Relaxed structures from a DFT study of interstitial O at the ⟨100⟩ edge dislocation in Mo (Im-3m)

They can include metastable forms and reference structures, such as a clean host or a free molecule. Learned potentials proposed many of the starting structures, and made any amorphous part.

The defect in the dipole's cell (Mo588O), relaxed in PBEsol with the first 380 atoms held:
589
Lattice="33.1361 0 0 0.0801 30.9729 2.2131 0 0 8.8525" pbc="T T T"
Mo 2.434 0.115 2.214
Mo 5.752 0.269 2.214
Mo 12.323 0.321 2.215
Mo 9.05 0.395 2.215
Mo 30.522 2.029 2.214
Mo 0.67 2.172 2.214
Mo 3.99 2.324 2.214
Mo 14.122 2.3 2.215
Mo 7.349 2.524 2.214
Mo 10.694 2.629 2.215
Mo 19.206 4.133 2.215
Mo 28.83 4.128 2.214
Mo 15.973 4.303 2.215
Mo 32.056 4.253 2.214
Mo 2.166 4.386 2.214
Mo 5.458 4.538 2.214
Mo 12.685 4.525 2.216
Mo 8.857 4.796 2.215
Mo 24.039 6.228 2.215
Mo 20.884 6.273 2.215
Mo 27.196 6.273 2.215
Mo 17.724 6.394 2.215
Mo 30.359 6.372 2.214
Mo 0.39 6.494 2.215
Mo 3.573 6.622 2.215
Mo 11.289 6.626 2.218
Mo 14.548 6.554 2.215
Mo 6.757 6.777 2.215
Mo 19.416 8.543 2.215
Mo 22.511 8.459 2.215
Mo 25.614 8.457 2.215
Mo 28.721 8.528 2.214
Mo 31.82 8.642 2.214
Mo 16.344 8.687 2.215
Mo 1.76 8.773 2.214
Mo 13.34 8.846 2.216
Mo 4.787 8.926 2.214
Mo 7.712 9.121 2.216
Mo 10.466 9.086 2.216
Mo 21.018 10.728 2.215
Mo 24.078 10.677 2.214
Mo 27.144 10.715 2.214
Mo 30.202 10.817 2.214
Mo 17.98 10.856 2.215
Mo 0.104 10.951 2.214
Mo 14.979 11.032 2.215
Mo 3.113 11.105 2.214
Mo 12.019 11.245 2.215
Mo 6.087 11.284 2.215
Mo 9.059 11.44 2.216
Mo 22.566 12.93 2.214
Mo 25.606 12.921 2.214
Mo 19.54 13.039 2.215
Mo 28.644 13.005 2.214
Mo 31.664 13.139 2.214
Mo 16.539 13.212 2.215
Mo 1.531 13.295 2.214
Mo 13.554 13.409 2.215
Mo 4.524 13.46 2.214
Mo 7.526 13.598 2.215
Mo 10.556 13.59 2.215
Mo 30.127 15.33 2.214
Mo 33.128 15.487 2.214
Mo 2.993 15.645 2.214
Mo 15.066 15.583 2.214
Mo 6.005 15.781 2.215
Mo 9.036 15.83 2.215
Mo 12.066 15.757 2.214
Mo 31.589 17.68 2.214
Mo 1.456 17.835 2.215
Mo 13.58 17.935 2.214
Mo 4.477 17.969 2.215
Mo 10.555 18.044 2.214
Mo 7.514 18.054 2.215
Mo 2.918 20.157 2.215
Mo 12.102 20.246 2.214
Mo 5.977 20.26 2.215
Mo 9.043 20.297 2.214
Mo 1.3 22.333 2.214
Mo 4.4 22.446 2.214
Mo 7.506 22.517 2.214
Mo 10.61 22.515 2.213
Mo 2.761 24.602 2.214
Mo 5.925 24.702 2.214
Mo 9.081 24.747 2.214
Mo 12.236 24.702 2.214
Mo 1.064 26.721 2.214
Mo 4.29 26.847 2.214
Mo 7.504 26.938 2.214
Mo 10.705 26.945 2.214
Mo 2.599 28.945 2.214
Mo 5.874 29.08 2.214
Mo 12.366 29.101 2.214
Mo 9.124 29.161 2.214
Mo 0.778 0.038 4.427
Mo 4.091 0.192 4.427
Mo 13.983 0.196 4.428
Mo 7.407 0.346 4.428
Mo 10.68 0.395 4.428
Mo 32.161 2.1 4.427
Mo 2.322 2.247 4.427
Mo 15.801 2.174 4.428
Mo 5.661 2.414 4.427
Mo 12.339 2.514 4.428
Mo 9 2.595 4.428
Mo 27.222 4.077 4.428
Mo 17.583 4.215 4.428
Mo 30.44 4.188 4.428
Mo 0.538 4.319 4.428
Mo 14.342 4.405 4.428
Mo 3.791 4.456 4.427
Mo 7.144 4.661 4.428
Mo 10.455 4.899 4.429
Mo 22.459 6.238 4.428
Mo 25.615 6.241 4.428
Mo 19.301 6.326 4.428
Mo 28.774 6.317 4.427
Mo 31.938 6.432 4.428
Mo 16.128 6.475 4.428
Mo 1.97 6.557 4.427
Mo 12.932 6.615 4.43
Mo 5.148 6.69 4.428
Mo 8.415 6.878 4.427
Mo 24.06 8.447 4.428
Mo 20.96 8.493 4.428
Mo 27.167 8.486 4.428
Mo 17.872 8.609 4.428
Mo 30.271 8.582 4.427
Mo 0.225 8.705 4.427
Mo 3.281 8.844 4.428
Mo 14.824 8.769 4.429
Mo 11.86 8.926 4.429
Mo 6.259 9.002 4.428
Mo 9.098 9.301 4.43
Mo 22.546 10.692 4.428
Mo 25.611 10.685 4.427
Mo 19.496 10.786 4.428
Mo 28.675 10.76 4.427
Mo 16.474 10.94 4.428
Mo 31.725 10.88 4.427
Mo 1.613 11.026 4.427
Mo 13.495 11.123 4.428
Mo 4.602 11.191 4.428
Mo 7.555 11.398 4.428
Mo 10.557 11.389 4.429
Mo 24.086 12.912 4.427
Mo 21.05 12.973 4.428
Mo 27.127 12.953 4.427
Mo 18.036 13.118 4.428
Mo 30.156 13.068 4.427
Mo 0.031 13.216 4.427
Mo 15.046 13.31 4.428
Mo 3.028 13.378 4.427
Mo 6.022 13.54 4.428
Mo 12.062 13.508 4.428
Mo 9.043 13.622 4.428
Mo 28.623 15.259 4.427
Mo 31.628 15.407 4.428
Mo 16.56 15.487 4.427
Mo 1.492 15.567 4.427
Mo 4.498 15.715 4.428
Mo 13.567 15.676 4.427
Mo 7.518 15.821 4.428
Mo 10.553 15.811 4.428
Mo 33.089 17.759 4.428
Mo 2.965 17.906 4.428
Mo 5.994 18.022 4.428
Mo 12.071 18.002 4.427
Mo 9.035 18.062 4.428
Mo 1.396 20.094 4.428
Mo 4.446 20.214 4.428
Mo 7.51 20.289 4.427
Mo 10.575 20.283 4.427
Mo 2.85 22.392 4.428
Mo 5.954 22.488 4.427
Mo 9.06 22.527 4.427
Mo 12.161 22.481 4.427
Mo 1.182 24.542 4.427
Mo 4.346 24.657 4.427
Mo 7.506 24.734 4.427
Mo 10.661 24.736 4.427
Mo 2.68 26.786 4.427
Mo 5.898 26.898 4.427
Mo 12.31 26.905 4.427
Mo 9.107 26.956 4.427
Mo 0.96 28.874 4.427
Mo 4.24 29.016 4.427
Mo 7.503 29.132 4.427
Mo 10.745 29.151 4.428
Mo 32.342 30.936 4.427
Mo 2.434 0.115 6.641
Mo 5.753 0.269 6.64
Mo 12.323 0.321 6.641
Mo 9.05 0.395 6.641
Mo 30.522 2.029 6.641
Mo 0.67 2.172 6.641
Mo 3.99 2.324 6.64
Mo 14.122 2.3 6.641
Mo 7.349 2.524 6.641
Mo 10.694 2.629 6.641
Mo 19.206 4.133 6.641
Mo 28.83 4.128 6.641
Mo 15.973 4.303 6.641
Mo 32.056 4.253 6.641
Mo 2.166 4.386 6.641
Mo 5.458 4.538 6.64
Mo 12.685 4.525 6.642
Mo 8.857 4.797 6.641
Mo 24.039 6.228 6.641
Mo 20.884 6.273 6.641
Mo 27.196 6.273 6.641
Mo 17.724 6.394 6.641
Mo 30.359 6.372 6.64
Mo 0.39 6.494 6.641
Mo 3.573 6.622 6.641
Mo 11.289 6.626 6.643
Mo 14.548 6.554 6.642
Mo 6.757 6.777 6.641
Mo 19.416 8.543 6.641
Mo 22.511 8.459 6.641
Mo 25.614 8.457 6.641
Mo 28.721 8.528 6.641
Mo 31.82 8.642 6.64
Mo 16.344 8.687 6.642
Mo 1.76 8.773 6.64
Mo 13.34 8.846 6.643
Mo 4.787 8.926 6.641
Mo 7.712 9.121 6.642
Mo 10.466 9.086 6.643
Mo 21.018 10.728 6.641
Mo 24.078 10.677 6.641
Mo 27.144 10.715 6.64
Mo 30.202 10.817 6.64
Mo 17.98 10.856 6.641
Mo 0.104 10.951 6.64
Mo 14.979 11.032 6.641
Mo 3.113 11.105 6.64
Mo 12.019 11.245 6.641
Mo 6.087 11.284 6.641
Mo 9.059 11.44 6.642
Mo 22.566 12.93 6.641
Mo 25.606 12.921 6.64
Mo 19.54 13.039 6.641
Mo 28.644 13.005 6.64
Mo 31.664 13.139 6.64
Mo 16.539 13.212 6.641
Mo 1.531 13.295 6.64
Mo 13.554 13.409 6.641
Mo 4.524 13.46 6.64
Mo 7.526 13.598 6.641
Mo 10.556 13.59 6.641
Mo 30.127 15.33 6.64
Mo 33.128 15.487 6.64
Mo 2.993 15.645 6.641
Mo 15.066 15.583 6.64
Mo 6.005 15.781 6.641
Mo 9.036 15.83 6.641
Mo 12.066 15.757 6.641
Mo 31.589 17.68 6.641
Mo 1.456 17.835 6.641
Mo 13.58 17.935 6.64
Mo 4.477 17.969 6.641
Mo 10.555 18.044 6.64
Mo 7.514 18.054 6.641
Mo 2.918 20.157 6.641
Mo 12.102 20.246 6.64
Mo 5.977 20.26 6.641
Mo 9.043 20.297 6.64
Mo 1.3 22.333 6.641
Mo 4.4 22.446 6.641
Mo 7.506 22.517 6.64
Mo 10.61 22.515 6.64
Mo 2.761 24.602 6.641
Mo 5.925 24.702 6.64
Mo 9.081 24.747 6.64
Mo 12.236 24.702 6.64
Mo 1.064 26.721 6.64
Mo 4.29 26.847 6.64
Mo 7.504 26.938 6.64
Mo 10.705 26.945 6.64
Mo 2.599 28.945 6.64
Mo 5.874 29.08 6.64
Mo 12.366 29.101 6.641
Mo 9.124 29.161 6.64
Mo 0.778 0.038 8.854
Mo 4.091 0.192 8.854
Mo 13.983 0.196 8.854
Mo 7.407 0.346 8.854
Mo 10.68 0.395 8.855
Mo 32.161 2.1 8.854
Mo 2.322 2.247 8.854
Mo 15.801 2.174 8.855
Mo 5.661 2.414 8.854
Mo 12.339 2.514 8.855
Mo 9 2.595 8.855
Mo 27.222 4.077 8.854
Mo 17.583 4.215 8.854
Mo 30.44 4.188 8.854
Mo 0.538 4.319 8.854
Mo 14.341 4.405 8.855
Mo 3.791 4.456 8.854
Mo 7.144 4.661 8.855
Mo 10.456 4.897 8.856
Mo 22.459 6.238 8.855
Mo 25.615 6.241 8.855
Mo 19.301 6.326 8.855
Mo 28.774 6.317 8.854
Mo 31.938 6.432 8.855
Mo 16.128 6.475 8.855
Mo 1.97 6.557 8.854
Mo 12.932 6.615 8.857
Mo 5.148 6.69 8.855
Mo 8.415 6.878 8.854
Mo 24.06 8.447 8.855
Mo 20.96 8.493 8.855
Mo 27.167 8.486 8.854
Mo 17.872 8.609 8.855
Mo 30.271 8.582 8.854
Mo 0.225 8.705 8.854
Mo 3.281 8.844 8.854
Mo 14.824 8.769 8.856
Mo 11.86 8.926 8.856
Mo 6.259 9.002 8.855
Mo 9.098 9.301 8.856
Mo 22.546 10.692 8.854
Mo 25.611 10.685 8.854
Mo 19.496 10.786 8.855
Mo 28.675 10.76 8.854
Mo 16.474 10.94 8.855
Mo 31.725 10.88 8.854
Mo 1.613 11.026 8.854
Mo 13.495 11.123 8.855
Mo 4.602 11.192 8.854
Mo 7.555 11.398 8.854
Mo 10.557 11.389 8.855
Mo 24.086 12.912 8.854
Mo 21.05 12.973 8.854
Mo 27.127 12.953 8.854
Mo 18.036 13.118 8.855
Mo 30.156 13.068 8.854
Mo 0.031 13.216 8.854
Mo 15.046 13.31 8.855
Mo 3.028 13.378 8.854
Mo 6.022 13.54 8.855
Mo 12.062 13.508 8.855
Mo 9.043 13.622 8.855
Mo 28.623 15.259 8.854
Mo 31.628 15.407 8.854
Mo 16.56 15.487 8.854
Mo 1.492 15.567 8.854
Mo 4.498 15.715 8.855
Mo 13.567 15.676 8.854
Mo 7.518 15.821 8.855
Mo 10.553 15.811 8.854
Mo 33.089 17.759 8.855
Mo 2.965 17.906 8.854
Mo 5.994 18.022 8.855
Mo 12.071 18.002 8.854
Mo 9.035 18.062 8.854
Mo 1.396 20.094 8.855
Mo 4.446 20.214 8.854
Mo 7.51 20.289 8.854
Mo 10.575 20.283 8.854
Mo 2.85 22.392 8.854
Mo 5.954 22.488 8.854
Mo 9.06 22.527 8.854
Mo 12.161 22.481 8.854
Mo 1.182 24.542 8.854
Mo 4.346 24.657 8.854
Mo 7.506 24.734 8.854
Mo 10.661 24.736 8.853
Mo 2.68 26.786 8.854
Mo 5.898 26.898 8.854
Mo 12.31 26.905 8.854
Mo 9.107 26.956 8.854
Mo 0.96 28.874 8.854
Mo 4.24 29.016 8.854
Mo 7.503 29.132 8.854
Mo 10.745 29.151 8.854
Mo 32.342 30.936 8.854
Mo 15.676 0.064 2.214
Mo 23.997 1.812 2.215
Mo 20.755 1.879 2.215
Mo 27.245 1.894 2.214
Mo 17.47 2.065 2.214
Mo 22.417 4.03 2.215
Mo 25.617 4.035 2.215
Mo 24.086 15.146 2.214
Mo 21.057 15.216 2.215
Mo 27.115 15.195 2.214
Mo 18.055 15.387 2.215
Mo 22.566 17.384 2.214
Mo 25.593 17.383 2.213
Mo 28.595 17.515 2.215
Mo 19.566 17.558 2.215
Mo 16.579 17.757 2.215
Mo 24.062 19.548 2.214
Mo 21.097 19.718 2.216
Mo 27.033 19.696 2.211
Mo 18.134 19.931 2.216
Mo 30.008 19.866 2.214
Mo 33.018 20.021 2.215
Mo 15.135 20.114 2.215
Mo 22.645 21.88 2.211
Mo 25.413 21.871 2.211
Mo 28.343 22.046 2.214
Mo 19.764 22.108 2.219
Mo 31.366 22.198 2.214
Mo 16.762 22.28 2.215
Mo 13.699 22.429 2.214
Mo 26.398 24.205 2.231
Mo 29.57 24.348 2.214
Mo 18.546 24.41 2.22
Mo 32.738 24.479 2.215
Mo 15.387 24.579 2.214
Mo 24.237 26.171 2.206
Mo 20.435 26.446 2.225
Mo 27.699 26.441 2.219
Mo 30.966 26.59 2.216
Mo 17.147 26.672 2.215
Mo 13.913 26.842 2.214
Mo 22.43 28.377 2.23
Mo 25.764 28.442 2.211
Mo 19.004 28.677 2.216
Mo 29.143 28.656 2.216
Mo 32.454 28.804 2.214
Mo 15.652 28.912 2.214
Mo 24.071 30.576 2.209
Mo 20.796 30.666 2.218
Mo 27.365 30.703 2.215
Mo 17.443 30.914 2.214
Mo 30.688 30.862 2.215
Mo 21.796 24.31 2.269
Mo 22.377 1.826 4.429
Mo 25.617 1.84 4.428
Mo 19.116 1.965 4.426
Mo 28.88 1.96 4.427
Mo 24.015 4.019 4.428
Mo 20.812 4.071 4.428
Mo 22.569 15.164 4.427
Mo 25.603 15.156 4.426
Mo 19.554 15.294 4.427
Mo 24.079 17.357 4.427
Mo 27.097 17.438 4.426
Mo 21.06 17.462 4.428
Mo 30.092 17.595 4.427
Mo 18.074 17.656 4.427
Mo 15.083 17.853 4.428
Mo 22.564 19.584 4.424
Mo 25.561 19.59 4.427
Mo 19.62 19.838 4.429
Mo 28.519 19.78 4.426
Mo 31.509 19.946 4.427
Mo 16.64 20.027 4.427
Mo 13.621 20.186 4.427
Mo 24.014 21.703 4.428
Mo 21.24 22.027 4.427
Mo 26.868 21.968 4.42
Mo 29.847 22.125 4.427
Mo 18.279 22.193 4.427
Mo 32.9 22.266 4.427
Mo 15.239 22.362 4.427
Mo 24.742 24.108 4.393
Mo 20.154 24.345 4.41
Mo 28.001 24.279 4.422
Mo 31.162 24.415 4.427
Mo 16.975 24.495 4.426
Mo 13.814 24.649 4.426
Mo 22.614 26.121 4.387
Mo 26.008 26.322 4.42
Mo 29.344 26.521 4.427
Mo 18.77 26.567 4.426
Mo 32.59 26.656 4.427
Mo 15.533 26.761 4.426
Mo 24.106 28.375 4.428
Mo 20.768 28.473 4.431
Mo 27.462 28.564 4.427
Mo 30.804 28.731 4.428
Mo 17.316 28.803 4.427
Mo 14.003 29.014 4.427
Mo 22.443 30.588 4.434
Mo 25.713 30.624 4.428
Mo 19.136 30.783 4.427
Mo 29.029 30.784 4.428
Mo 15.676 0.063 6.641
Mo 23.999 1.814 6.64
Mo 20.755 1.878 6.641
Mo 27.246 1.894 6.642
Mo 17.471 2.065 6.641
Mo 22.417 4.03 6.641
Mo 25.617 4.035 6.641
Mo 24.086 15.145 6.64
Mo 21.056 15.215 6.64
Mo 27.115 15.195 6.639
Mo 18.055 15.387 6.641
Mo 22.566 17.384 6.641
Mo 25.594 17.381 6.641
Mo 28.595 17.515 6.64
Mo 19.563 17.554 6.64
Mo 16.579 17.759 6.641
Mo 24.063 19.54 6.639
Mo 21.09 19.71 6.645
Mo 27.034 19.694 6.639
Mo 18.132 19.931 6.642
Mo 30.009 19.865 6.64
Mo 33.018 20.021 6.641
Mo 15.134 20.115 6.64
Mo 22.623 21.82 6.645
Mo 25.407 21.872 6.63
Mo 28.342 22.043 6.638
Mo 19.754 22.117 6.636
Mo 31.366 22.198 6.64
Mo 16.759 22.281 6.641
Mo 13.698 22.43 6.64
Mo 26.438 24.181 6.615
Mo 29.575 24.348 6.639
Mo 18.538 24.409 6.637
Mo 32.738 24.479 6.64
Mo 15.386 24.581 6.641
Mo 24.321 26.163 6.6
Mo 20.391 26.434 6.631
Mo 27.695 26.44 6.635
Mo 30.964 26.589 6.639
Mo 17.142 26.67 6.642
Mo 13.912 26.842 6.641
Mo 22.417 28.34 6.639
Mo 25.782 28.45 6.639
Mo 18.992 28.677 6.638
Mo 29.145 28.656 6.64
Mo 32.455 28.804 6.641
Mo 15.65 28.911 6.641
Mo 24.071 30.574 6.646
Mo 20.79 30.663 6.637
Mo 27.373 30.707 6.64
Mo 17.442 30.914 6.64
Mo 30.689 30.862 6.64
Mo 21.715 24.236 6.652
O 23.285 24.855 7.757
Mo 25.562 19.591 8.849
Mo 24.029 21.703 8.845
Mo 24.81 24.104 8.84
Mo 24.097 28.341 8.844
Mo 22.378 1.825 8.854
Mo 25.617 1.839 8.853
Mo 19.116 1.965 8.855
Mo 28.879 1.959 8.855
Mo 24.015 4.018 8.855
Mo 20.812 4.071 8.854
Mo 22.569 15.164 8.854
Mo 25.603 15.156 8.854
Mo 19.554 15.294 8.855
Mo 24.078 17.357 8.855
Mo 27.097 17.437 8.853
Mo 21.058 17.461 8.853
Mo 30.092 17.596 8.854
Mo 18.072 17.656 8.856
Mo 15.083 17.853 8.854
Mo 22.565 19.584 8.858
Mo 19.616 19.834 8.856
Mo 28.52 19.78 8.852
Mo 31.51 19.947 8.854
Mo 16.639 20.026 8.854
Mo 13.621 20.186 8.853
Mo 21.238 22.01 8.862
Mo 26.876 21.976 8.856
Mo 29.849 22.124 8.852
Mo 18.277 22.191 8.855
Mo 32.901 22.267 8.854
Mo 15.239 22.363 8.854
Mo 20.122 24.311 8.881
Mo 28.015 24.276 8.855
Mo 31.164 24.416 8.854
Mo 16.976 24.497 8.855
Mo 13.814 24.649 8.853
Mo 22.339 26.211 8.925
Mo 26.11 26.33 8.862
Mo 29.354 26.52 8.853
Mo 18.793 26.561 8.856
Mo 32.591 26.656 8.853
Mo 15.538 26.761 8.855
Mo 20.737 28.503 8.855
Mo 27.485 28.571 8.857
Mo 30.806 28.731 8.854
Mo 17.322 28.801 8.853
Mo 14.005 29.014 8.854
Mo 22.439 30.583 8.851
Mo 25.714 30.619 8.854
Mo 19.127 30.789 8.854
Mo 29.031 30.787 8.854
